Relaxed structures from a DFT study of one Ne atom in amorphous Al2O3

They can include metastable forms, forms that only their symmetry keeps from distorting, and reference structures, such as a clean host or a free molecule. Many lattices were held, and may come from another functional. Learned potentials proposed many of the starting structures, and made any amorphous part.

A cell of the film with one added Ne (44 Al, 1 Ne and 66 O atoms), relaxed in r2SCAN+rVV10:
111
Lattice="10.4533 0.2593 -0.0187 0.2616 10.7563 0.1645 -0.0175 0.165 10.5289" pbc="T T T"
Al 1.962 8.169 0.337
O 1.643 9.905 0.386
O 0.421 1.437 0.496
O 4.859 3.986 0.496
Al 0.284 5.634 0.721
O 6.375 7.198 0.727
Al 2.068 0.73 1.005
O 0.575 3.97 0.999
Al 7.421 5.786 0.951
Al 8.311 9.637 1.156
O 1.515 6.754 1.335
O 9.43 10.979 1.447
Al 6.929 1.862 1.494
O 2.786 2.445 1.483
O 9.105 6.203 1.453
Al 4.778 7.478 1.488
O 7.042 10.849 1.935
O 8.357 2.792 2.16
Al 9.704 1.606 2.251
Al 1.523 3.315 2.315
Al 5.037 4.356 2.282
O 6.765 4.932 2.349
O 4.094 6.066 2.309
O 5.637 2.507 2.507
O 4.772 8.927 2.527
O 8.582 8.634 2.675
O 2.187 10.822 2.815
Al 9.321 7.006 3.03
O 0.55 2.15 3.145
Al 2.346 6.336 3.101
Al 5.928 10.179 3.079
Al 7.947 4.069 3.418
O 1.954 4.581 3.374
O 4.372 0.36 3.529
Al 3.368 9.723 3.591
O 9.191 0.713 3.745
O 0.479 6.753 3.663
Ne 6.346 7.229 3.715
O 2.494 8.131 3.674
Al 4.639 2.107 4.002
O 4.601 4.064 4.024
Al 8.693 9.904 3.986
O 8.616 5.729 4.063
Al 1.606 1.054 4.257
O 2.874 2.29 4.477
O 6.998 10.043 4.464
Al 0.969 8.073 4.689
O 8.244 3.067 4.853
Al 2.691 4.001 5.006
O 9.821 9.03 5.049
O 3.099 5.774 5.114
O 2.65 10.261 5.201
Al 9.115 1.526 5.365
Al 4.944 5.194 5.436
O 5.614 1.811 5.508
O 0.443 1.38 5.611
O 6.692 4.947 5.61
Al 8.008 6.138 5.69
O 5.006 6.946 6.025
O 7.649 7.779 6.028
Al 6.578 10.975 6.114
O 1.547 7.635 6.254
O 8.435 10.913 6.252
Al 3.214 6.969 6.413
O 5.261 9.752 6.365
Al 7.807 3.766 6.488
O 4.186 3.897 6.512
O 1.659 3.807 6.613
Al 8.777 9.133 6.63
Al 3.55 10.225 6.748
Al 0.47 2.519 6.948
Al 6.023 8.191 6.865
O 9.104 2.565 7.057
O 8.716 5.287 7.079
Al 5.032 2.28 7.238
O 3.579 1.144 7.283
O 3.384 8.481 7.526
Al 1.422 8.696 7.691
O 6.217 0.948 7.757
O 10.072 8.864 7.751
O 1.961 10.344 7.849
Al 2.996 4.251 7.912
O 7.375 9.254 7.856
O 6.893 3.402 7.966
O 3.267 6.009 8.013
Al 2.36 0.936 8.546
O 0.933 1.955 8.53
O 5.564 7.601 8.562
Al 8.292 2.451 8.827
O 4.513 3.185 8.814
Al 8.779 5.448 8.909
Al 3.841 7.437 8.909
Al 7.487 10.689 8.89
O 8.799 0.739 9.122
O 8.299 7.219 9.171
O 9.405 3.757 9.334
O 1.431 7.901 9.268
Al 9.961 7.947 9.27
O 2.208 3.861 9.51
O 10.354 6.174 9.54
Al 6.052 3.784 9.639
Al 6.872 8.101 9.586
Al 0.586 3.117 9.968
O 7.259 5.086 9.965
O 3.132 1.2 10.101
O 6.984 2.364 10.278
O 7.117 9.697 10.317
Al 3.537 3.018 10.416
Al 10.373 10.927 10.511
O 3.702 7.987 10.605
O 9.706 9.154 10.571

A cell of the film with one added Ne (44 Al, 1 Ne and 66 O atoms), relaxed in r2SCAN+rVV10:
111
Lattice="10.4533 0.2593 -0.0187 0.2616 10.7563 0.1645 -0.0175 0.165 10.5289" pbc="T T T"
Al 1.963 8.16 0.344
O 1.664 9.905 0.391
O 0.416 1.44 0.498
O 4.856 3.994 0.497
Al 0.279 5.633 0.724
O 6.376 7.196 0.722
Al 2.064 0.745 1.013
O 0.564 3.967 1.003
Al 7.417 5.783 0.957
Al 8.327 9.625 1.157
O 1.508 6.748 1.345
Al 6.922 1.852 1.492
O 2.788 2.464 1.498
O 9.1 6.202 1.453
Al 4.787 7.45 1.509
O 9.438 10.969 1.455
O 7.039 10.835 1.93
O 8.347 2.792 2.158
Al 9.698 1.608 2.251
Al 1.512 3.318 2.321
Al 5.027 4.348 2.286
O 4.09 6.048 2.329
O 6.749 4.945 2.36
O 5.638 2.505 2.508
O 4.809 8.875 2.576
O 8.571 8.629 2.682
O 2.2 10.82 2.817
Al 9.309 7.003 3.032
O 0.549 2.141 3.143
Al 2.341 6.328 3.117
Al 5.945 10.153 3.094
Al 7.928 4.067 3.418
O 1.937 4.576 3.388
O 4.383 0.346 3.519
Al 3.376 9.715 3.601
O 9.185 0.718 3.747
O 0.467 6.749 3.671
O 2.486 8.131 3.67
Al 4.639 2.095 4.002
O 4.59 4.051 4.024
Al 8.698 9.905 3.986
O 8.592 5.733 4.056
Al 1.606 1.049 4.259
O 2.875 2.28 4.483
O 7.011 10.052 4.479
Al 0.967 8.072 4.688
O 8.24 3.069 4.851
Al 2.694 3.995 5.008
O 9.827 9.038 5.049
O 3.093 5.777 5.105
O 2.654 10.261 5.206
Al 9.112 1.529 5.366
Al 4.937 5.2 5.417
O 5.616 1.809 5.51
O 0.441 1.384 5.612
O 6.681 4.942 5.604
Al 7.985 6.142 5.678
O 5.008 6.961 5.985
O 7.642 7.787 6.002
Al 6.588 10.978 6.125
O 1.55 7.641 6.253
O 8.447 10.916 6.266
Al 3.217 6.977 6.404
O 5.262 9.763 6.372
Al 7.799 3.771 6.485
O 4.183 3.903 6.505
O 1.657 3.812 6.609
Al 8.783 9.13 6.623
Al 6.021 8.193 6.85
Al 3.553 10.233 6.752
Al 0.459 2.534 6.941
O 9.095 2.572 7.055
O 8.701 5.294 7.072
Al 5.04 2.29 7.24
O 3.582 1.158 7.285
O 3.392 8.479 7.527
Al 1.43 8.701 7.693
O 6.242 0.956 7.764
O 10.076 8.868 7.752
O 7.374 9.248 7.842
Al 2.994 4.255 7.906
O 1.969 10.35 7.855
O 6.882 3.408 7.964
O 3.273 6.01 7.998
Al 2.347 0.963 8.535
O 0.919 1.971 8.522
O 5.572 7.579 8.549
Al 8.284 2.449 8.826
O 4.504 3.198 8.814
Al 8.777 5.45 8.905
Al 3.844 7.424 8.911
Al 7.524 10.678 8.876
O 8.818 0.743 9.126
O 8.309 7.22 9.159
O 9.395 3.76 9.332
O 1.443 7.9 9.267
Al 9.973 7.944 9.269
Ne 4.763 10.099 9.444
O 2.196 3.883 9.507
O 10.357 6.17 9.541
Al 6.047 3.789 9.64
Al 6.878 8.086 9.579
Al 0.578 3.123 9.966
O 7.256 5.09 9.967
O 3.089 1.253 10.099
O 6.978 2.364 10.277
O 7.171 9.678 10.304
Al 3.52 3.045 10.419
Al 10.388 10.923 10.519
O 3.703 7.944 10.622
O 9.739 9.144 10.583

A cell of the film with one added Ne (44 Al, 1 Ne and 66 O atoms), relaxed in r2SCAN+rVV10:
111
Lattice="10.4533 0.2593 -0.0187 0.2616 10.7563 0.1645 -0.0175 0.165 10.5289" pbc="T T T"
Ne 4.902 10.11 0.149
Al 1.946 8.164 0.348
O 1.672 9.914 0.385
O 0.41 1.445 0.494
O 4.855 3.993 0.499
Al 0.273 5.633 0.722
O 6.37 7.196 0.728
Al 2.06 0.757 1.007
O 0.561 3.969 1.003
Al 7.409 5.778 0.959
Al 8.348 9.613 1.159
O 1.497 6.748 1.348
Al 6.922 1.839 1.494
O 2.789 2.472 1.495
O 9.094 6.198 1.451
Al 4.779 7.442 1.52
O 9.449 10.962 1.456
O 7.048 10.816 1.935
Al 9.7 1.608 2.248
O 8.346 2.786 2.157
Al 1.512 3.321 2.32
Al 5.023 4.34 2.288
O 4.082 6.037 2.33
O 6.744 4.939 2.36
O 5.64 2.497 2.511
O 4.822 8.848 2.614
O 8.581 8.621 2.683
O 2.214 10.823 2.811
Al 9.311 6.992 3.033
O 0.553 2.138 3.138
Al 2.337 6.325 3.117
Al 5.957 10.136 3.11
Al 7.925 4.059 3.416
O 1.935 4.574 3.392
O 4.394 0.339 3.52
Al 3.382 9.712 3.602
O 9.189 0.72 3.746
O 0.465 6.742 3.679
O 2.48 8.132 3.663
Al 4.645 2.087 4.008
O 4.592 4.046 4.028
Al 8.707 9.905 3.978
O 8.591 5.724 4.054
Al 1.61 1.049 4.255
O 2.881 2.276 4.484
O 7.027 10.049 4.49
Al 0.968 8.071 4.687
O 8.236 3.066 4.85
Al 2.701 3.994 5.007
O 9.834 9.046 5.048
O 3.1 5.78 5.104
O 2.653 10.261 5.202
Al 9.114 1.53 5.366
Al 4.938 5.201 5.42
O 5.621 1.806 5.52
O 0.443 1.394 5.607
O 6.679 4.939 5.605
Al 7.984 6.137 5.677
O 5.014 6.961 5.996
O 7.647 7.783 5.995
Al 6.593 10.973 6.137
O 1.553 7.641 6.251
O 8.453 10.926 6.279
Al 3.223 6.981 6.405
O 5.258 9.764 6.36
Al 7.793 3.766 6.485
O 4.181 3.904 6.506
O 1.657 3.823 6.602
Al 8.785 9.13 6.613
Al 3.553 10.234 6.751
Al 0.455 2.549 6.931
Al 6.025 8.202 6.851
O 9.094 2.577 7.054
O 8.697 5.291 7.073
Al 5.039 2.287 7.248
O 3.583 1.151 7.287
O 3.385 8.494 7.525
Al 1.427 8.705 7.687
O 10.075 8.865 7.75
O 6.226 0.942 7.78
O 7.373 9.254 7.816
O 1.952 10.357 7.846
Al 2.992 4.268 7.903
O 6.878 3.397 7.965
O 3.277 6.022 7.998
Al 2.333 0.969 8.52
O 0.912 1.989 8.511
O 5.552 7.623 8.561
Al 8.287 2.449 8.828
O 4.501 3.205 8.814
Al 8.772 5.452 8.904
Al 3.822 7.446 8.92
Al 7.537 10.671 8.864
O 8.826 0.744 9.123
O 8.305 7.222 9.152
O 9.388 3.764 9.337
O 1.456 7.897 9.26
Al 9.974 7.942 9.264
O 2.188 3.907 9.503
O 10.353 6.172 9.539
Al 6.044 3.784 9.643
Al 6.873 8.078 9.589
Al 0.576 3.13 9.961
O 7.248 5.094 9.964
O 3.051 1.289 10.076
O 6.978 2.361 10.281
O 7.229 9.66 10.286
Al 3.509 3.061 10.411
Al 10.396 10.927 10.515
O 3.689 7.94 10.637
O 9.773 9.133 10.59

A cell of the film with one added Ne (44 Al, 1 Ne and 66 O atoms), relaxed in r2SCAN+rVV10:
111
Lattice="10.4533 0.2593 -0.0187 0.2616 10.7563 0.1645 -0.0175 0.165 10.5289" pbc="T T T"
Al 1.97 8.176 0.327
O 1.643 9.911 0.386
O 0.415 1.444 0.519
O 4.854 3.983 0.504
Al 0.272 5.633 0.708
O 6.371 7.199 0.721
Al 2.065 0.735 1.019
O 0.568 3.973 1.006
Al 7.409 5.786 0.953
Al 8.3 9.65 1.146
O 1.522 6.743 1.301
O 9.096 6.207 1.441
Al 6.929 1.867 1.499
O 2.779 2.455 1.498
Al 4.789 7.466 1.508
O 9.424 10.986 1.451
O 7.035 10.854 1.933
O 8.347 2.811 2.168
Al 9.698 1.623 2.251
Al 1.514 3.324 2.328
Al 5.021 4.356 2.287
O 4.077 6.056 2.307
O 6.739 4.96 2.362
O 5.646 2.519 2.519
O 4.826 8.878 2.584
O 8.546 8.644 2.665
O 2.199 10.809 2.82
Al 2.315 6.347 3.046
Al 9.289 7.024 3.014
Al 5.952 10.161 3.094
O 0.553 2.146 3.154
Al 7.908 4.082 3.438
O 1.928 4.598 3.392
O 4.385 0.352 3.51
O 0.466 6.816 3.593
O 2.507 8.127 3.638
Al 3.391 9.714 3.597
O 9.188 0.725 3.742
Al 4.641 2.096 4
O 4.563 4.054 4.021
Al 8.7 9.913 3.971
O 8.585 5.759 4.053
Al 1.61 1.04 4.257
O 2.875 2.274 4.473
O 7.018 10.062 4.478
Al 0.984 8.106 4.653
O 8.261 3.073 4.857
Al 2.705 3.982 5.008
O 9.829 9.041 5.033
O 3.095 5.746 5.165
O 2.668 10.253 5.199
Al 9.12 1.529 5.365
Al 4.929 5.19 5.426
O 5.621 1.808 5.504
O 6.677 4.911 5.542
O 0.447 1.35 5.617
Al 7.943 6.145 5.673
Ne 0.229 5.543 5.821
O 5.024 6.949 5.999
O 7.638 7.797 5.993
Al 6.589 10.978 6.118
O 1.592 7.696 6.216
O 8.449 10.922 6.27
Al 3.231 6.976 6.419
O 5.268 9.756 6.36
Al 7.791 3.762 6.486
O 4.226 3.891 6.527
O 1.716 3.721 6.643
Al 8.783 9.135 6.613
Al 3.561 10.227 6.753
Al 6.027 8.197 6.856
Al 0.492 2.468 6.969
O 9.116 2.581 7.062
O 8.597 5.306 7.106
Al 5.052 2.283 7.244
O 3.593 1.14 7.3
O 3.405 8.48 7.542
Al 1.429 8.702 7.683
O 10.078 8.84 7.73
O 6.221 0.935 7.756
O 7.387 9.243 7.85
O 1.973 10.345 7.846
Al 3.024 4.233 7.921
O 6.869 3.375 7.956
O 3.276 6.004 8.02
Al 2.375 0.926 8.565
O 0.924 1.92 8.564
O 5.576 7.589 8.552
Al 8.29 2.452 8.827
O 4.505 3.179 8.828
Al 8.758 5.455 8.918
Al 3.856 7.431 8.919
Al 7.5 10.681 8.879
O 8.801 0.743 9.122
O 8.299 7.224 9.195
O 9.399 3.762 9.338
O 1.431 7.91 9.262
Al 9.962 7.951 9.267
O 2.204 3.853 9.515
O 10.352 6.173 9.525
Al 6.043 3.777 9.646
Al 6.869 8.103 9.587
Al 0.581 3.116 9.976
O 7.244 5.082 9.969
O 3.138 1.197 10.123
O 6.985 2.366 10.281
O 7.11 9.703 10.308
Al 3.529 3.018 10.429
Al 10.373 10.935 10.515
O 3.714 7.995 10.616
O 9.704 9.165 10.565

A cell of the film with one added Ne (44 Al, 1 Ne and 66 O atoms), relaxed in r2SCAN+rVV10:
111
Lattice="10.4533 0.2593 -0.0187 0.2616 10.7563 0.1645 -0.0175 0.165 10.5289" pbc="T T T"
Al 2 8.166 0.351
O 1.617 9.895 0.39
O 0.442 1.425 0.499
O 4.893 3.935 0.563
Al 0.375 5.631 0.659
O 6.401 7.171 0.735
Al 2.072 0.696 1.005
O 0.681 3.956 0.954
Al 7.564 5.84 1.119
Al 8.076 9.816 1.064
O 8.997 0.364 1.195
O 1.543 6.764 1.373
Al 6.939 1.956 1.46
O 2.864 2.434 1.522
Al 4.821 7.467 1.512
O 6.505 0.285 1.563
O 9.32 5.981 1.664
O 8.356 2.839 2.186
Al 9.634 1.608 2.273
Al 1.542 3.232 2.297
Al 5.04 4.449 2.308
O 4.054 6.075 2.338
O 6.737 5.077 2.485
Ne 0.238 8.943 2.475
O 4.816 8.867 2.59
O 7.918 8.947 2.573
O 5.899 2.702 2.754
O 2.23 10.813 2.816
Al 6.071 10.096 3.018
O 0.528 2.104 3.119
Al 2.373 6.403 3.219
Al 10.148 5.68 3.272
O 4.455 0.362 3.44
O 1.496 4.612 3.374
Al 7.569 3.804 3.535
Al 3.453 9.753 3.603
O 9.201 0.637 3.732
O 2.514 8.189 3.727
O 0.569 6.747 3.838
Al 8.618 9.84 3.914
Al 4.62 2.075 3.99
O 4.415 4.08 3.983
Al 1.574 1.022 4.244
O 8.823 5.192 4.242
O 2.81 2.308 4.412
O 7.003 10.232 4.519
Al 0.951 8.161 4.715
O 8.01 2.789 4.931
O 2.991 5.778 5.036
O 9.773 9.045 5.013
Al 2.666 3.965 5.083
O 2.686 10.306 5.204
Al 9.084 1.424 5.382
O 6.668 4.872 5.424
Al 4.913 5.191 5.378
O 5.487 1.823 5.541
O 0.415 1.362 5.602
Al 8.02 6.066 5.593
Al 6.291 0.254 5.942
O 7.621 7.715 5.892
O 4.961 6.915 5.966
O 1.534 7.684 6.267
Al 3.174 6.977 6.387
O 5.247 9.739 6.356
O 8.439 10.891 6.379
Al 7.783 3.721 6.475
O 4.129 3.938 6.485
O 1.626 3.793 6.627
Al 8.76 9.08 6.571
Al 6.028 8.16 6.809
Al 3.553 10.226 6.764
Al 0.442 2.491 6.951
O 9.107 2.593 7.073
O 8.598 5.293 7.089
O 3.56 1.155 7.318
Al 5.017 2.277 7.271
O 3.386 8.474 7.538
O 6.206 0.953 7.738
Al 1.398 8.696 7.723
O 10.044 8.839 7.733
O 7.353 9.167 7.765
Al 2.985 4.255 7.927
O 1.955 10.336 7.85
O 6.863 3.44 7.963
O 3.222 6.015 7.99
O 0.921 1.94 8.529
O 5.578 7.508 8.515
Al 2.341 0.92 8.565
Al 7.53 10.638 8.745
Al 8.278 2.468 8.834
O 4.523 3.243 8.822
Al 8.752 5.461 8.933
Al 3.865 7.419 8.891
O 8.78 0.751 9.077
O 8.288 7.228 9.204
O 9.412 3.772 9.333
O 1.391 7.924 9.307
Al 9.916 7.995 9.295
O 2.22 3.838 9.507
O 10.341 6.203 9.527
Al 6.83 8.056 9.598
Al 6.083 3.856 9.662
Al 0.585 3.091 9.953
O 3.127 1.201 10.109
O 7.31 5.119 10.098
O 7.005 9.718 10.175
O 7.016 2.452 10.258
Al 3.557 3.003 10.42
Al 10.314 10.94 10.514
O 3.735 7.962 10.6
O 9.599 9.228 10.554

A cell of the film with one added Ne (44 Al, 1 Ne and 66 O atoms), relaxed in r2SCAN+rVV10:
111
Lattice="10.4533 0.2593 -0.0187 0.2616 10.7563 0.1645 -0.0175 0.165 10.5289" pbc="T T T"
Al 2.012 8.191 0.347
O 1.671 9.921 0.391
O 0.487 1.448 0.484
O 4.916 3.963 0.54
Al 0.411 5.641 0.633
O 6.428 7.187 0.737
O 0.72 3.972 0.936
Al 2.107 0.727 0.997
Al 7.596 5.852 1.083
Al 8.215 9.755 1.085
O 9.088 0.349 1.193
O 1.574 6.775 1.352
Al 6.988 1.937 1.452
O 2.894 2.461 1.517
Al 4.841 7.511 1.491
O 6.626 0.244 1.601
O 9.349 5.979 1.622
O 8.402 2.823 2.163
Al 9.693 1.605 2.264
Al 1.571 3.268 2.293
Al 5.081 4.467 2.282
O 4.095 6.11 2.326
O 6.792 5.041 2.431
O 8.234 8.839 2.546
O 4.815 8.95 2.536
O 1.96 0.096 2.646
O 5.919 2.687 2.717
Al 6.022 10.196 3.02
O 0.554 2.148 3.12
Al 10.158 5.742 3.239
Al 2.391 6.436 3.18
O 4.436 0.429 3.436
O 1.516 4.663 3.354
Al 7.639 3.811 3.495
Al 3.443 9.791 3.578
O 9.241 0.655 3.726
Ne 6.436 7.251 3.712
O 2.529 8.228 3.678
O 0.581 6.817 3.78
Al 8.687 9.838 3.882
Al 4.646 2.137 3.989
O 4.479 4.109 3.969
Al 1.6 1.064 4.241
O 8.852 5.227 4.223
O 2.832 2.359 4.406
O 7.034 10.196 4.461
Al 0.981 8.205 4.685
O 8.049 2.815 4.912
O 3.026 5.81 5.015
O 9.824 9.087 5.03
Al 2.683 4.008 5.086
O 2.717 10.336 5.192
Al 9.115 1.439 5.367
O 6.707 4.901 5.446
Al 4.955 5.209 5.379
O 5.529 1.834 5.528
O 0.445 1.386 5.598
Al 8.07 6.08 5.605
Al 6.33 0.256 5.914
O 7.68 7.723 5.945
O 4.998 6.928 5.982
O 1.578 7.716 6.234
O 5.29 9.749 6.335
O 8.45 10.904 6.343
Al 3.211 6.998 6.377
Al 7.81 3.732 6.464
O 4.151 3.958 6.468
O 1.646 3.826 6.623
Al 8.797 9.103 6.575
Al 3.593 10.243 6.749
Al 6.066 8.173 6.828
Al 0.467 2.516 6.944
O 9.132 2.597 7.062
O 8.651 5.289 7.087
O 3.601 1.169 7.304
Al 5.063 2.285 7.267
O 3.425 8.498 7.519
O 6.238 0.954 7.735
Al 1.437 8.717 7.7
O 10.087 8.854 7.726
O 7.391 9.188 7.79
O 1.991 10.357 7.84
O 6.888 3.437 7.949
Al 3.018 4.278 7.918
O 3.251 6.038 7.979
O 0.96 1.96 8.515
O 5.6 7.543 8.53
Al 2.381 0.941 8.553
Al 8.311 2.472 8.823
O 4.551 3.258 8.806
Al 7.556 10.656 8.775
Al 8.791 5.467 8.923
Al 3.875 7.449 8.888
O 8.823 0.76 9.073
O 8.332 7.236 9.224
O 9.441 3.777 9.327
O 1.456 7.933 9.282
Al 9.97 7.996 9.275
O 2.252 3.86 9.495
O 10.392 6.206 9.494
Al 6.873 8.077 9.598
Al 6.111 3.862 9.651
Al 0.62 3.108 9.941
O 3.165 1.227 10.1
O 7.335 5.126 10.067
O 7.034 2.445 10.25
O 7.093 9.719 10.212
Al 3.584 3.03 10.41
O 9.705 9.226 10.537
Al 10.378 10.952 10.501
O 3.755 7.996 10.594

A cell of the film (44 Al and 66 O atoms), relaxed in r2SCAN+rVV10:
110
Lattice="10.4533 0.2593 -0.0187 0.2616 10.7563 0.1645 -0.0175 0.165 10.5289" pbc="T T T"
Al 1.998 8.178 0.354
O 1.639 9.905 0.41
O 0.449 1.435 0.496
O 4.9 3.952 0.56
Al 0.382 5.636 0.642
O 6.407 7.18 0.727
O 0.683 3.963 0.944
Al 2.079 0.718 1.008
Al 7.57 5.853 1.106
Al 8.137 9.778 1.077
O 9.074 0.302 1.247
O 1.553 6.764 1.356
Al 6.943 1.96 1.46
O 2.866 2.458 1.522
Al 4.831 7.49 1.506
O 6.571 0.275 1.578
O 9.324 5.988 1.639
O 8.37 2.827 2.176
Al 9.66 1.604 2.28
Al 1.543 3.261 2.297
Al 5.051 4.468 2.303
O 4.066 6.096 2.332
O 6.755 5.08 2.474
O 4.835 8.891 2.586
O 7.991 8.901 2.575
O 5.905 2.71 2.745
O 2.229 10.841 2.82
Al 6.077 10.124 3.023
O 0.538 2.131 3.125
Al 2.369 6.43 3.188
Al 10.145 5.726 3.251
O 4.465 0.391 3.431
O 1.486 4.655 3.358
Al 7.599 3.813 3.52
Al 3.459 9.78 3.589
O 9.22 0.657 3.747
O 2.512 8.224 3.678
O 0.556 6.816 3.777
Al 8.652 9.851 3.887
Al 4.633 2.103 3.993
O 4.435 4.101 3.98
Al 1.584 1.048 4.247
O 8.836 5.215 4.231
O 2.821 2.336 4.413
O 7.031 10.241 4.506
Al 0.965 8.205 4.68
O 8.029 2.809 4.928
O 2.993 5.802 5.022
O 9.794 9.077 5.008
Al 2.68 3.99 5.093
O 2.705 10.326 5.197
Al 9.098 1.438 5.389
O 6.681 4.89 5.431
Al 4.929 5.211 5.373
O 5.505 1.837 5.543
O 0.43 1.382 5.608
Al 8.035 6.079 5.59
Al 6.311 0.265 5.938
O 7.637 7.728 5.893
O 4.971 6.934 5.956
O 1.551 7.72 6.234
O 5.266 9.755 6.347
Al 3.183 6.996 6.376
O 8.448 10.907 6.388
Al 7.791 3.733 6.474
O 4.136 3.961 6.479
O 1.633 3.816 6.629
Al 8.772 9.096 6.562
Al 6.039 8.173 6.807
Al 3.571 10.242 6.759
Al 0.45 2.512 6.953
O 9.113 2.598 7.076
O 8.614 5.299 7.084
O 3.579 1.169 7.317
Al 5.04 2.289 7.277
O 3.398 8.493 7.524
O 6.223 0.959 7.747
Al 1.411 8.714 7.705
O 10.058 8.847 7.723
O 7.367 9.175 7.77
O 1.969 10.354 7.847
Al 2.994 4.276 7.926
O 6.866 3.444 7.958
O 3.227 6.037 7.981
O 0.937 1.957 8.526
O 5.58 7.528 8.513
Al 2.356 0.938 8.561
Al 8.287 2.47 8.837
O 4.529 3.26 8.819
Al 7.548 10.644 8.755
Al 8.764 5.467 8.926
Al 3.862 7.443 8.889
O 8.797 0.756 9.107
O 8.304 7.233 9.204
O 9.417 3.778 9.331
O 1.418 7.939 9.292
Al 9.938 7.994 9.28
O 2.227 3.858 9.505
O 10.361 6.206 9.505
Al 6.844 8.065 9.589
Al 6.09 3.867 9.661
Al 0.593 3.099 9.95
O 3.134 1.221 10.11
O 7.316 5.127 10.086
O 7.049 9.716 10.188
O 7.017 2.457 10.259
Al 3.56 3.025 10.42
Al 10.346 10.93 10.533
O 3.74 7.984 10.6
O 9.647 9.21 10.559

A cell of the film with one added Ne (44 Al, 1 Ne and 66 O atoms), relaxed in r2SCAN+rVV10:
111
Lattice="10.6139 0.2019 -0.0812 0.2051 10.4397 0.0817 -0.0817 0.0798 10.5084" pbc="T T T"
Al 2.662 0.401 -0.008
O 9.321 0.886 0.034
O 2.853 6.068 0.125
O 5.591 1.75 0.248
Al 6.622 8.232 0.244
O 0.617 4.601 0.362
O 4.907 7.862 0.379
Al 4.944 3.39 0.639
Al 1.175 6.333 0.688
Al 9.091 7.196 0.718
Al 0.096 1.564 0.844
O 8.585 5.205 0.754
O 1.864 2.156 0.934
O 5.499 5.129 0.927
O 6.833 9.939 0.893
Al 0.597 8.964 0.969
Al 4.23 6.454 1.149
Al 8.567 10.395 1.245
O 9.481 8.927 1.321
O 3.558 0.175 1.611
Al 5.319 0.538 1.576
O 9.821 3.022 1.61
O 7.366 7.294 1.708
O 1.735 7.828 1.662
O 0.76 0.079 1.778
Al 7.093 5.202 1.774
O 10.374 6.505 1.818
Al 10.37 4.742 2.029
O 4.268 3.113 2.318
O 6.973 3.409 2.32
Al 2.494 2.919 2.471
O 8.487 0.92 2.6
Al 2.233 0.072 2.809
Al 8.586 2.752 2.85
O 1.31 4.109 2.913
O 3.74 6.563 2.879
O 5.95 0.997 3.174
Al 2.214 7.49 3.259
Al 5.671 2.738 3.404
O 6.946 5.646 3.522
Al 7.227 7.482 3.505
O 2.329 1.606 3.639
O 9.371 4.438 3.551
O 2.536 9.12 3.899
O 5.614 7.957 4.094
Al 7.689 0.574 4.199
O 1.376 6.328 4.215
O 7.673 9.171 4.198
O 8.141 2.332 4.54
Al 4.418 6.769 4.516
Al 8.31 5.309 4.634
Al 1.077 4.559 4.686
O 8.593 7.013 4.717
O 5.277 2.798 5.12
O 2.64 3.842 5.123
Al 1.973 2.046 5.358
O 0.347 2.823 5.366
Al 9.059 8.575 5.359
Al 6.082 9.121 5.408
O 4.626 10.168 5.385
O 9.348 10.481 5.443
O 4.943 5.487 5.523
O 3.127 7.523 5.632
O 0.241 8.353 5.578
O 1.584 0.271 5.766
Al 9.285 2.854 5.791
Al 3.098 9.37 5.751
O 6.727 0.379 5.851
Al 1.34 6.997 5.894
Al 5.091 1.235 6.041
Al 4.122 3.902 6.045
O 8.457 4.426 6.179
O 0.501 5.403 6.195
Al 0.3 9.999 6.279
O 3.351 1.938 6.508
O 5.877 7.897 6.692
O 8.31 8.754 7.006
O 9.099 1.834 7.192
Al 5.208 6.208 7.194
Al 8.405 10.614 7.158
Ne 6.51 3.129 7.347
O 3.275 9.477 7.629
O 4.371 4.587 7.67
O 5.123 1.106 7.817
O 1.216 7.224 7.771
Al 8.107 4.81 7.895
Al 0.539 5.565 7.917
O 6.888 6.038 7.899
O 10.484 9.998 7.865
Al 3.367 0.817 7.986
Al 7.21 7.859 8.085
O 4.144 6.873 8.515
O 1.775 4.552 8.556
O 9.618 5.447 8.573
O 7.554 0.656 8.699
Al 0.776 8.596 8.829
Al 8.901 1.89 8.998
Al 3.374 5.255 9.05
Al 4.303 8.602 9.005
O 6.096 9.01 8.994
O 2.28 1.601 9.099
O 8.134 3.532 9.161
Al 5.859 0.481 9.287
O 10.517 2.799 9.605
O 4.241 10.317 9.745
Al 1.742 3.208 9.789
O 7.931 7.676 9.809
O 3.51 3.78 10.131
Al 9.536 4.347 10.051
O 1.593 9.611 10.105
O 0.104 7.565 10.166
